Relaxed structures: amorphous SiO2/HfO2 with an oxide layer of 50% Nd and 50% Ta

Each slab has the added oxide between SiO2 below and HfO2 above. Learned potentials melted, quenched and relaxed it. DFT then relaxed only its middle, for up to 12 steps.

A slab (Hf24Nd4O112Si24Ta4), relaxed in r2SCAN:
168
Lattice="10.5 0 0 0 10.5 0 0 0 29" pbc="T T F"
O 0.84 8.941 5.008
O 9.098 7.178 5.25
O 5.346 7.885 5.327
O 3.725 9.862 5.271
O 8.989 4.465 5.513
O 6.382 10.398 5.462
O 1.665 0.791 5.575
O 8.192 1.866 5.668
O 2.261 3.598 5.739
O 4.191 5.452 5.703
O 6.791 5.821 5.728
Si 2.143 9.735 5.712
Si 9.937 8.491 5.787
Si 5.168 9.394 5.895
O 8.937 9.77 5.877
Si 8.383 5.905 5.997
Si 5.375 6.476 6.126
Si 7.77 0.373 6.176
Si 1.586 2.216 6.337
Si 9.028 3.075 6.364
O 0.037 2.566 6.543
Si 2.922 4.879 6.531
O 1.899 6.135 6.77
O 2.336 8.826 7.073
O 10.449 7.977 7.241
Si 1.474 7.513 7.55
O 5.347 9.317 7.523
O 8.534 5.994 7.622
O 2.355 1.893 7.723
O 5.153 6.781 7.723
O 7.542 0.557 7.771
O 8.458 3.424 7.862
O 3.437 4.273 7.962
Si 5.214 8.133 8.638
Si 8.52 4.809 8.733
Si 2.932 2.97 8.777
O 8.816 9.083 8.832
Si 8.299 0.117 9.111
O 1.761 7.359 9.124
O 6.598 7.727 9.387
O 7.199 4.647 9.627
O 1.624 3.461 9.657
O 9.469 1.02 9.757
O 3.936 2.229 9.821
O 9.61 5.345 9.834
O 4.256 8.385 9.887
Si 7.79 8.557 9.982
O 0.732 9.593 10.043
O 7.307 10.107 10.352
Si 1.41 8.197 10.471
O 4.978 4.268 10.849
Si 0.002 0.287 10.853
Si 6.54 4.602 11.066
Si 9.61 6.368 11.085
O 8.56 7.645 11.05
Si 1.349 3.04 11.209
O 1.023 1.452 11.282
Si 4.161 2.936 11.284
O 0.496 7.145 11.298
Si 4.092 8.352 11.546
O 2.494 8.574 11.584
O 6.653 6.004 11.857
O 2.756 3.295 11.957
O 0.242 3.853 12.011
O 7.113 3.491 12.145
O 9.72 10.221 12.139
O 4.299 6.869 12.238
O 4.918 9.405 12.381
O 4.974 2.19 12.473
O 9.282 5.851 12.567
Si 5.532 6.195 13.028
Si 5.932 3.213 13.334
Nd 8.515 1.213 13.461
O 5.188 4.669 13.582
Nd 9.111 8.063 13.698
Ta 10.356 4.656 13.798
O 6.108 7.043 14.274
O 7.609 9.822 14.28
O 9.3 3.268 14.389
O 6.676 2.401 14.474
O 1.462 4.704 14.639
Nd 4.986 9.418 14.637
O 9.806 6.059 15.05
O 3.353 7.882 15.066
O 10.475 9.151 15.121
O 2.875 0.023 15.224
O 3.654 3.116 15.4
O 8.79 1.198 15.822
O 6.779 4.681 15.772
O 8.072 7.853 15.833
Hf 1.812 8.823 15.921
Nd 3.376 5.434 16.027
Hf 7.958 3.045 16.167
Ta 6.866 6.463 16.239
O 5.139 0.734 16.338
Ta 3.375 1.584 16.305
Hf 8.449 9.8 16.322
O 1.556 6.883 16.62
O 9.274 4.249 16.93
Ta 0.227 5.452 16.918
O 5.211 6.9 16.951
O 1.631 1.581 17.165
O 1.63 4.29 17.366
O 1.949 9.513 17.819
O 9.634 9.496 17.842
O 7.072 9.973 17.763
O 7.356 2.47 17.985
O 7.454 6.292 18.012
O 3.906 2.222 18.162
Hf 5.706 1.013 18.348
Hf 0.385 0.446 18.441
O 3.703 5.356 18.486
O 10.462 6.121 18.602
O 10.481 2.439 18.764
Hf 1.982 2.872 18.95
Hf 5.424 6.401 19.102
O 4.567 10.175 19.093
Hf 2.152 6.252 19.547
Hf 8.085 9.442 19.623
Hf 8.558 2.477 19.712
O 3.814 7.564 19.651
Hf 2.909 9.393 19.673
Hf 8.509 6.078 19.77
O 9.363 0.562 19.857
O 1.757 0.806 19.884
O 6.433 4.921 19.989
O 6.555 7.885 20.015
O 9.175 7.931 20.026
O 6.796 0.994 20.064
O 9.154 4.284 20.101
O 1.545 4.424 20.108
O 1.378 8.004 20.105
O 2.567 2.672 21.713
O 7.815 2.683 21.704
O 2.569 6.178 21.711
O 7.819 6.169 21.704
O 2.565 9.674 21.712
O 7.813 9.671 21.703
O 0.041 2.677 21.899
O 5.289 2.677 21.899
O 0.044 6.177 21.904
O 5.292 6.175 21.897
O 0.039 9.677 21.898
O 5.288 9.677 21.9
Hf 1.158 0.926 22.195
Hf 6.405 0.926 22.187
Hf 1.161 4.426 22.195
Hf 6.412 4.426 22.19
Hf 1.16 7.927 22.197
Hf 6.407 7.926 22.186
Hf 3.826 2.674 23.295
Hf 9.073 2.675 23.288
Hf 3.829 6.174 23.293
Hf 9.073 6.173 23.29
Hf 3.823 9.674 23.295
Hf 9.072 9.674 23.287
O 2.532 0.924 23.666
O 4.975 0.926 23.719
O 7.782 0.927 23.652
O 10.222 0.925 23.716
O 2.538 4.427 23.665
O 4.979 4.425 23.717
O 7.785 4.428 23.665
O 10.226 4.424 23.718
O 2.535 7.927 23.668
O 4.977 7.924 23.716
O 7.783 7.923 23.656
O 10.224 7.927 23.72

A slab (Hf24Nd4O112Si24Ta4), relaxed in r2SCAN:
168
Lattice="10.5 0 0 0 10.5 0 0 0 30" pbc="T T F"
O 9.739 0.756 5.4
O 1.187 9.284 5.529
O 9.006 8.667 5.727
O 8.738 3.546 5.826
O 8.251 6.157 5.811
Si 10.173 9.781 5.986
O 3.973 8.956 6.129
O 6.047 0.08 6.245
O 2.245 6.961 6.186
Si 9.345 2.083 6.31
O 5.645 2.652 6.336
O 3.972 4.904 6.335
O 6.487 8.022 6.398
Si 2.411 8.58 6.401
Si 8.047 7.609 6.524
Si 8.325 4.835 6.748
Si 5.438 9.182 6.804
O 3.032 2.526 6.854
Si 6.451 1.424 7.048
O 0.265 2.458 6.976
Si 4.377 3.445 6.968
Si 2.793 5.747 7.115
O 8.058 1.578 7.17
Si 1.647 2.975 7.609
O 1.712 4.614 7.586
O 6.914 4.845 7.595
O 10.213 9.863 7.607
O 9.506 5.06 7.861
O 2.159 9.079 7.937
O 8.411 7.379 8.133
O 3.34 6.514 8.427
O 5.422 9.258 8.447
O 4.755 3.789 8.528
O 0.404 7.352 8.53
O 5.941 1.275 8.581
Si 0.667 8.96 8.551
Si 9.608 6.411 8.759
O 1.731 2.239 9.038
Si 6.05 4.673 8.976
Si 5.911 10.406 9.469
O 5.552 6.067 9.622
Si 3.999 6.429 9.913
O 6.884 3.866 10.081
O 0.556 9.394 10.069
O 7.225 9.871 10.238
O 9.5 6.201 10.35
O 4.846 0.21 10.616
Si 1.321 1.967 10.575
O 3.168 5.279 10.68
O 10.45 1.221 10.978
O 2.442 0.91 11.081
O 4.126 2.856 11.077
O 3.979 7.62 11.07
Si 3.965 1.274 11.381
O 1.521 3.37 11.353
Si 0.12 10.136 11.439
O 7.551 7.533 11.544
Si 3.023 3.962 11.552
Si 6.858 3.91 11.7
Si 7.613 9.179 11.67
Si 8.729 6.395 11.763
O 9.173 9.566 11.942
O 8.179 4.876 12.098
O 7.062 2.469 12.367
O 5.743 4.779 12.474
O 1.062 9.762 12.651
O 6.784 9.729 12.927
O 4.313 1.11 12.953
Ta 3.596 7.686 12.965
O 3.117 4.222 13.135
O 1.946 7.166 13.12
O 9.403 6.757 13.174
O 3.679 9.3 13.962
Nd 6.811 1.157 14.088
O 4.361 6.343 14.155
Nd 0.138 8.431 14.218
Si 3.636 0.422 14.266
Nd 7.132 5.32 14.273
Si 3.9 4.766 14.409
O 2.196 1.019 14.667
O 10.082 0.257 15.11
O 5.175 3.978 15.076
O 7.836 3.272 15.181
O 4.729 0.961 15.332
O 2.848 4.397 15.626
O 1.121 6.698 15.937
O 8.933 8.271 15.855
Ta 0.943 0.783 16.138
O 0.128 2.845 16.307
O 7.047 6.404 16.257
Hf 1.014 4.749 16.418
O 1.647 9.479 16.396
O 9.456 5.197 16.476
Hf 4.296 2.741 16.596
Ta 8.68 3.231 16.811
O 8.458 1.406 17.088
Ta 8.773 6.984 17.078
O 2.648 1.768 17.194
O 5.804 1.899 17.433
Hf 1.875 7.785 17.446
O 3.739 7.281 17.535
Nd 5.575 6.08 18.031
O 7.502 4.156 18.064
O 0.52 0.525 18.213
O 4.209 4.113 18.152
O 10.31 7.806 18.233
O 1.099 4.984 18.301
O 7.64 7.182 18.592
O 4.029 10.026 18.632
O 7.483 9.92 18.742
Hf 9.053 0.867 18.938
Hf 5.812 0.679 18.973
Hf 2.465 0.927 19.078
O 9.596 2.848 19.106
O 2.078 7.854 19.583
O 4.299 1.819 19.793
O 7.344 1.801 19.845
O 1.921 2.615 19.94
Hf 0.568 4.095 20.027
O 5.481 7.478 19.986
Hf 3.86 3.734 20.108
Hf 7.651 3.75 20.056
Hf 3.884 8.688 20.136
Hf 7.314 8.446 20.171
Hf 0.168 8.524 20.198
O 5.779 4.585 20.436
O 9.504 10.203 20.535
O 2.24 10.149 20.636
O 9.245 4.838 20.655
O 2.326 4.997 20.675
O 9.099 7.595 20.686
O 5.716 9.946 20.678
O 0.478 3.656 22.274
O 4.003 3.657 22.276
O 7.491 3.654 22.279
O 0.493 8.906 22.272
O 4.013 8.908 22.269
O 7.503 8.905 22.274
O 0.494 0.934 22.465
O 3.998 0.935 22.463
O 7.497 0.935 22.472
O 0.495 6.182 22.472
O 4.001 6.183 22.473
O 7.497 6.185 22.478
Hf 2.247 10.325 22.749
Hf 2.246 5.076 22.756
Hf 5.749 5.07 22.765
Hf 9.243 5.069 22.762
Hf 5.749 10.321 22.753
Hf 9.245 10.32 22.755
Hf 0.49 2.407 23.857
Hf 3.995 2.406 23.858
Hf 7.493 2.407 23.864
Hf 0.499 7.659 23.858
Hf 4.004 7.661 23.857
Hf 7.501 7.661 23.864
O 2.237 3.706 24.224
O 5.743 3.704 24.242
O 9.236 3.704 24.24
O 2.254 8.959 24.221
O 5.754 8.957 24.232
O 9.25 8.956 24.235
O 2.244 1.266 24.275
O 5.74 1.261 24.28
O 9.246 1.261 24.282
O 2.25 6.519 24.281
O 5.748 6.515 24.289
O 9.252 6.514 24.286

A slab (Hf24Nd4O112Si24Ta4), relaxed in r2SCAN:
168
Lattice="10.5 0 0 0 10.5 0 0 0 29" pbc="T T F"
O 0.157 7.94 5.029
O 8.508 2.124 5.061
O 2.84 7.321 5.112
O 8 7.351 5.072
O 0.565 1.267 5.216
O 2.162 9.77 5.226
O 5.884 2.443 5.301
O 5.411 6.386 5.277
O 3.276 1.653 5.432
O 7.429 4.682 5.43
O 9.048 9.944 5.427
Si 1.643 8.293 5.609
Si 9.534 1 5.694
Si 7.337 3.072 5.735
Si 6.974 6.236 5.748
Si 9.2 8.319 5.678
Si 1.981 0.748 5.841
Si 3.934 6.487 5.971
O 3.195 5.057 6.196
Si 4.66 1.943 6.251
O 4.979 0.571 7.066
O 1.437 8.235 7.206
O 9.583 1.3 7.298
O 7.467 2.858 7.343
O 4.41 3.12 7.34
O 7.012 6.582 7.349
O 9.196 7.953 7.281
O 4.149 7.168 7.412
O 1.915 0.639 7.487
Si 3.121 4.091 7.484
O 1.792 3.168 7.616
O 7.395 0.229 7.913
Si 8.22 1.629 8.101
Si 5.835 0.018 8.319
Si 8.152 7.243 8.309
Si 1.863 1.843 8.578
O 5.439 8.993 8.652
O 3.501 4.959 8.78
Si 4.224 7.933 8.833
Si 1.303 8.456 8.787
O 8.446 5.889 9.227
O 2.839 8.669 9.259
O 0.233 9.564 9.41
O 0.433 7.247 9.528
O 8.285 8.351 9.508
O 0.646 1.694 9.624
O 8.41 1.968 9.62
O 3.159 2.126 9.553
O 5.625 0.888 9.68
O 6.108 4.918 9.976
Si 4.523 5.278 9.998
O 4.524 6.903 10.055
Si 9.828 8.367 10.108
Si 7.595 5.341 10.5
Si 3.278 2.833 11.042
Si 8.34 2.439 11.138
O 8.257 4.04 11.185
O 3.875 4.35 11.157
Si 5.642 1.002 11.287
Si 0.714 1.648 11.269
O 1.771 2.866 11.598
O 7.606 6.44 11.696
O 9.627 8.222 11.695
O 7.016 1.756 11.807
O 4.396 1.919 11.821
O 1.219 0.288 11.912
O 9.712 1.994 11.867
O 5.527 10.053 11.972
Si 8.428 7.525 12.583
O 7.452 8.627 13.164
O 9.219 6.778 13.838
Ta 5.755 9.43 13.795
Nd 1.904 10.22 13.927
O 2.126 2.206 14.053
O 1.378 7.223 14.331
O 4.199 10.462 14.309
O 5.163 7.726 14.363
O 10.106 9.189 14.64
Si 10.311 7.62 14.736
O 6.748 0.149 14.831
Nd 5.215 2.136 15.195
O 6.133 4.476 15.163
O 3.426 5.093 15.225
O 0.883 4.457 15.488
Nd 8.932 0.493 15.729
O 0.856 0.696 15.658
Ta 1.484 2.519 15.692
Hf 5.177 6.184 15.667
Ta 1.926 6.012 15.781
Nd 8.282 4.493 16.138
O 10.377 6.998 16.253
O 3.264 2.217 16.431
O 7.171 2.294 16.371
O 9.985 2.547 16.361
O 6.977 6.75 16.366
O 3.344 7.344 16.448
O 1.731 5.979 17.842
O 4.973 5.999 17.909
O 5.132 0.809 18.04
O 8.687 0.75 18.026
O 1.552 3.325 18.096
O 8.698 5.967 18.085
O 8.651 8.534 18.094
O 1.593 0.878 18.234
O 5.153 3.304 18.175
O 5.099 8.46 18.206
O 8.554 3.379 18.288
Hf 6.943 7.263 18.293
O 1.685 8.456 18.262
Hf 6.844 2.043 18.404
Ta 3.418 7.344 18.417
Hf 10.361 7.288 18.35
Hf 3.397 1.981 18.471
Hf 10.349 2.057 18.485
Hf 1.632 4.665 19.601
Hf 5.119 4.679 19.616
Hf 5.172 9.938 19.636
Hf 8.625 4.735 19.727
Hf 8.627 9.901 19.653
Hf 1.604 9.955 19.675
O 6.826 5.838 19.756
O 3.343 5.906 19.782
O 10.475 5.855 19.808
O 3.417 0.526 19.922
O 6.909 0.574 19.854
O 10.322 0.578 19.948
O 3.349 3.344 20.075
O 6.838 3.333 20.129
O 10.389 3.336 20.112
O 3.409 8.526 20.071
O 10.347 8.547 20.069
O 6.907 8.56 20.076
O 1.628 4.458 21.779
O 5.125 4.464 21.776
O 8.626 4.458 21.774
O 1.629 9.706 21.778
O 5.126 9.713 21.774
O 8.623 9.709 21.775
O 1.625 1.929 21.97
O 5.125 1.936 21.968
O 8.627 1.932 21.97
O 1.625 7.179 21.972
O 5.125 7.186 21.975
O 8.626 7.181 21.965
Hf 3.375 3.049 22.26
Hf 6.876 3.05 22.257
Hf 10.377 3.046 22.26
Hf 3.374 8.298 22.262
Hf 6.876 8.3 22.258
Hf 10.376 8.295 22.257
Hf 1.625 0.459 23.362
Hf 5.125 0.463 23.358
Hf 8.624 0.461 23.36
Hf 1.625 5.709 23.363
Hf 5.125 5.713 23.363
Hf 8.625 5.712 23.357
O 3.377 4.417 23.735
O 6.876 4.418 23.731
O 10.375 4.416 23.731
O 3.377 9.667 23.735
O 6.876 9.668 23.733
O 10.374 9.665 23.728
O 3.375 1.609 23.786
O 6.874 1.61 23.783
O 10.375 1.607 23.789
O 3.373 6.859 23.79
O 6.878 6.86 23.785
O 10.373 6.858 23.786

A slab (Hf24Nd4O112Si24Ta4), relaxed in r2SCAN:
168
Lattice="10.5 0 0 0 10.5 0 0 0 30" pbc="T T F"
O 2.934 7.616 5.313
O 2.021 5.082 5.467
O 2.283 10.496 5.681
O 10.009 3.853 5.832
O 4.697 5.555 5.871
Si 3.159 6.142 5.997
O 1.854 2.555 6.087
O 7.084 4.106 6.088
Si 2.674 8.983 6.195
Si 1.091 3.98 6.265
O 6.705 0.15 6.446
O 9.384 10.019 6.642
Si 2.622 1.268 6.665
O 4.266 1.364 6.653
Si 8.585 3.684 6.678
Si 6.032 5.204 6.761
O 4.204 9.258 6.772
O 8.49 2.088 7.022
O 6.965 6.523 7.015
O 1.292 8.655 7.027
Si 5.177 0.056 7.052
Si 8.154 0.487 7.173
O 9.471 7.399 7.245
Si 10.236 8.835 7.438
O 2.877 6.383 7.584
O 1.141 4.42 7.831
O 8.774 4.814 7.859
Si 8.352 6.4 7.877
O 2.164 1.002 8.225
O 5.543 4.683 8.235
Si 2.068 5.465 8.648
O 5.476 10.496 8.615
O 8.065 0.122 8.751
O 10.206 9.215 9.018
O 3.258 4.642 9.483
O 8.245 6.707 9.495
Si 4.84 4.446 9.623
Si 9.203 10.223 9.817
Si 2.292 1.057 9.883
O 1.21 5.827 9.939
O 5.211 2.926 9.978
Si 5.198 10.487 10.161
O 3.779 0.619 10.338
O 9.87 1.118 10.262
O 7.865 2.809 10.337
O 2.025 2.51 10.451
O 5.632 9.021 10.687
O 1.541 10.364 10.746
O 5.429 5.397 10.8
Si 6.426 2.444 10.914
O 6.222 0.878 11.077
Si 9.25 2.36 11.139
Si 8.407 6.537 11.107
O 8.394 9.539 11.064
O 10.249 3.585 11.214
Hf 1.593 4.297 11.279
Si 6.959 8.976 11.62
O 7.896 5.116 11.744
O 9.8 6.942 11.772
O 7.227 7.411 11.837
Si 6.336 5.009 12.09
O 2.594 6.882 12.161
O 6.152 3.325 12.329
Si 1.874 10.024 12.296
O 8.743 1.746 12.543
O 3.436 4.087 12.528
O 3.401 9.616 12.64
O 0.842 8.928 12.884
O 0.954 5.135 13.031
O 6.624 9.654 13.057
O 1.597 0.92 13.178
Ta 0.61 6.971 13.186
O 5.614 5.459 13.459
O 4.671 1.438 13.557
Ta 3.592 6.403 13.61
Ta 4.564 3.257 13.826
Nd 8.363 0.399 14.14
Hf 4.757 9.886 14.054
O 4.711 7.776 14.328
Si 2.008 1.151 14.705
O 2.15 7 14.691
O 10.147 7.114 14.816
O 3.736 4.922 14.944
O 2.786 2.585 14.968
O 5.846 3.271 15.344
O 3.024 10.491 15.321
O 8.283 2.203 15.472
O 6.247 10.354 15.453
O 0.738 0.978 15.715
Si 7.287 3.312 16.173
Nd 5.727 6.25 16.192
O 7.596 4.939 16.258
Hf 2.698 3.972 16.502
O 1.174 5.071 16.496
Hf 0.836 7.019 16.469
O 2.508 8.186 17.044
O 10.491 8.99 17.039
Si 6.19 9.966 17.047
Hf 1.712 10.054 17.022
O 5.241 8.603 17.107
O 4.385 4.759 17.257
O 7.747 9.679 17.464
Nd 9.344 1.343 17.624
O 7.553 2.915 17.741
O 5.502 0.733 17.807
O 10.373 6.655 18.281
O 1.027 0.708 18.43
O 2.781 3.09 18.375
O 10.387 3.178 18.494
O 3.24 10.066 18.521
Nd 8.789 4.804 18.6
Ta 3.827 8.195 18.639
O 2.64 6.442 18.669
O 5.162 6.634 18.723
O 7.771 6.97 18.718
Hf 9.118 8.534 18.716
Hf 4.104 1.496 18.998
Hf 4.126 4.934 19.245
O 9.374 10.402 19.404
O 5.199 3.261 19.578
O 5.437 8.99 19.697
O 0.396 8.416 20.002
Hf 1.091 3.134 20.076
Hf 1.196 6.567 20.109
Hf 6.477 7.269 20.22
Hf 0.73 10.435 20.346
O 2.413 1.466 20.434
O 2.557 4.728 20.474
O 3.162 8.009 20.486
O 10.464 4.943 20.556
O 7.84 8.767 20.628
O 4.857 1.034 20.718
O 7.806 4.285 20.66
O 10.361 1.661 20.931
O 5.126 5.448 21.184
Hf 6.175 3.393 21.375
Hf 6.139 10.113 21.396
O 7.135 1.645 21.573
O 7.61 6.59 21.85
O 5.6 8.119 22.047
O 2.073 9.927 22.046
O 1.708 3.283 22.171
O 1.927 6.543 22.185
O 10.084 9.902 22.169
Hf 3.285 1.291 22.308
Hf 8.924 4.971 22.425
O 9.97 6.761 22.423
Hf 8.89 1.148 22.46
O 4.333 3.109 22.46
Hf 3.227 4.904 22.485
Hf 3.516 8.328 22.494
O 9.579 3.067 22.664
O 4.511 10.252 22.732
Hf 8.586 8.271 22.83
O 7.583 10.064 22.828
O 7.014 4.484 23.205
Hf 6.141 6.347 23.284
O 4.146 6.494 23.546
Hf 0.892 10.001 23.758
Hf 0.716 3.116 23.865
Hf 0.83 6.654 23.884
O 2.104 1.333 23.97
O 2.185 8.379 24.124
O 10.1 1.151 24.152
O 2.096 4.758 24.193
O 10.12 4.941 24.205
O 7.416 7.474 24.235
O 10.158 8.411 24.309

A slab (Hf24Nd4O112Si24Ta4), relaxed in r2SCAN:
168
Lattice="10.5 0 0 0 10.5 0 0 0 30" pbc="T T F"
O 0.076 7.246 5.283
O 2.615 6.814 5.458
O 7.717 6.801 5.812
O 5.443 2.107 5.949
O 3.907 4.44 5.863
O 1.752 9.341 5.924
O 6.523 4.466 6
Si 1.427 7.761 6.034
O 3.986 0.092 6.109
O 5.176 6.732 6.101
Si 9.23 7.217 6.212
Si 3.738 6.014 6.291
O 6.92 10.473 6.295
Si 5.208 3.607 6.426
O 9.103 8.836 6.397
Si 5.449 0.635 6.629
Si 6.545 5.991 6.568
Si 2.524 10.424 6.856
O 1.488 1.186 7.082
Si 8.323 10.082 7.065
O 9.348 0.839 7.267
O 10.342 3.313 7.296
O 9.539 5.99 7.256
O 1.266 7.563 7.651
Si 0.108 1.765 7.777
O 3.376 6.123 7.876
O 5.057 3.62 8.043
Si 10.142 4.735 8.076
O 5.37 0.556 8.248
O 6.45 5.825 8.219
O 2.964 9.984 8.375
O 7.96 9.428 8.492
Si 2.001 6.512 8.647
O 1.083 5.178 8.687
Si 5.653 4.68 9.106
Si 4.172 0.146 9.254
O 0.471 1.454 9.313
O 9.128 4.422 9.275
O 3.285 1.453 9.795
O 6.683 3.894 10.06
O 4.66 5.425 10.149
O 2.485 6.943 10.122
Si 8.338 9.064 10.073
Si 1.759 1.775 10.271
O 9.244 7.703 10.38
O 1.534 3.355 10.455
Si 8.2 4.111 10.543
O 4.797 9.919 10.501
O 9.032 10.436 10.634
O 7.015 8.828 11.015
O 8.649 2.672 11.142
Si 3.522 6.092 11.066
O 8.292 5.418 11.534
O 0.306 5.613 11.458
Si 8.497 1.128 11.617
Si 9.478 6.572 11.6
Si 5.989 9.951 11.602
O 1.504 0.985 11.663
Si 1.289 4.321 11.715
O 6.9 0.799 11.816
O 2.778 4.939 11.915
O 4.015 7.054 12.277
O 9.441 1.071 12.946
O 0.864 3.404 12.972
O 9.583 7.397 12.998
O 5.167 9.738 12.956
Ta 0.796 1.021 13.434
Si 3.536 6.811 13.823
O 2.715 0.18 14.028
Si 4.093 9.839 14.155
O 2.065 6.404 14.263
O 0.345 9.774 14.279
O 4.627 5.791 14.575
O 3.888 8.256 14.584
O 7.993 9.023 14.62
Ta 9.637 8.326 14.748
O 5.045 2.702 14.892
O 0.793 1.94 15.051
O 7.67 4.242 15.137
Nd 0.826 4.531 15.063
Ta 5.852 4.419 15.304
O 4.941 0.074 15.356
O 9.596 6.501 15.563
Si 4.739 1.561 16.043
O 6.614 6.15 16.338
O 2.522 4.321 16.401
Nd 1.429 0.217 16.526
Nd 7.397 10.108 16.569
Ta 8.393 5.579 16.741
O 9.766 9.025 16.669
O 3.331 1.693 16.818
O 9.716 4.141 16.85
Nd 4.274 6.99 16.827
O 6.048 1.504 17.043
O 5.523 4.046 17.052
O 2.799 8.857 17.11
O 5.922 8.594 17.309
Hf 2.745 3.464 18.113
O 0.902 2.032 18.222
O 8.735 6.822 18.182
O 8.257 1.809 18.418
Hf 6.456 2.917 18.524
O 3.855 5.291 18.481
O 7.878 4.475 18.56
O 0.863 10 18.74
Hf 9.863 3.258 18.762
O 7.933 9.591 18.843
O 1.047 4.496 18.861
Hf 9.804 8.526 18.985
O 4.392 10.251 19.02
O 4.495 2.779 19.058
Hf 2.657 8.936 19.062
O 1.223 7.474 19.19
Hf 5.91 8.816 19.281
O 4.136 7.639 19.437
O 6.424 7.045 20.034
Hf 4.578 5.771 20.242
Hf 8.016 5.855 20.182
Hf 8.084 0.694 20.257
Hf 0.964 0.9 20.294
O 6.399 1.869 20.28
Hf 0.873 5.843 20.305
Hf 4.369 1.203 20.374
O 9.763 1.966 20.436
O 2.541 2.086 20.352
O 9.582 7.16 20.487
O 9.686 4.593 20.62
O 6.227 4.632 20.698
O 9.741 9.877 20.706
O 2.725 5.095 20.841
O 2.587 10.014 20.817
O 6.334 9.961 20.851
O 0.971 0.646 22.424
O 4.462 0.646 22.424
O 7.968 0.641 22.422
O 0.974 5.893 22.405
O 4.457 5.894 22.407
O 7.967 5.888 22.403
O 0.969 3.364 22.617
O 4.469 3.365 22.617
O 7.969 3.359 22.608
O 0.972 8.618 22.607
O 4.467 8.618 22.607
O 7.969 8.614 22.601
Hf 2.719 4.481 22.896
Hf 6.22 4.476 22.891
Hf 9.719 4.475 22.891
Hf 2.719 9.737 22.905
Hf 6.219 9.731 22.899
Hf 9.721 9.731 22.9
Hf 0.969 1.894 24.012
Hf 4.469 1.895 24.011
Hf 7.969 1.892 24.008
Hf 0.971 7.141 23.992
Hf 4.467 7.143 23.993
Hf 7.97 7.14 23.987
O 2.718 0.599 24.387
O 6.219 0.596 24.377
O 9.719 0.594 24.38
O 2.719 3.043 24.43
O 6.222 3.041 24.43
O 9.716 3.039 24.429
O 2.718 5.849 24.37
O 6.217 5.847 24.358
O 9.72 5.844 24.359
O 2.719 8.291 24.424
O 6.221 8.287 24.419
O 9.718 8.284 24.417
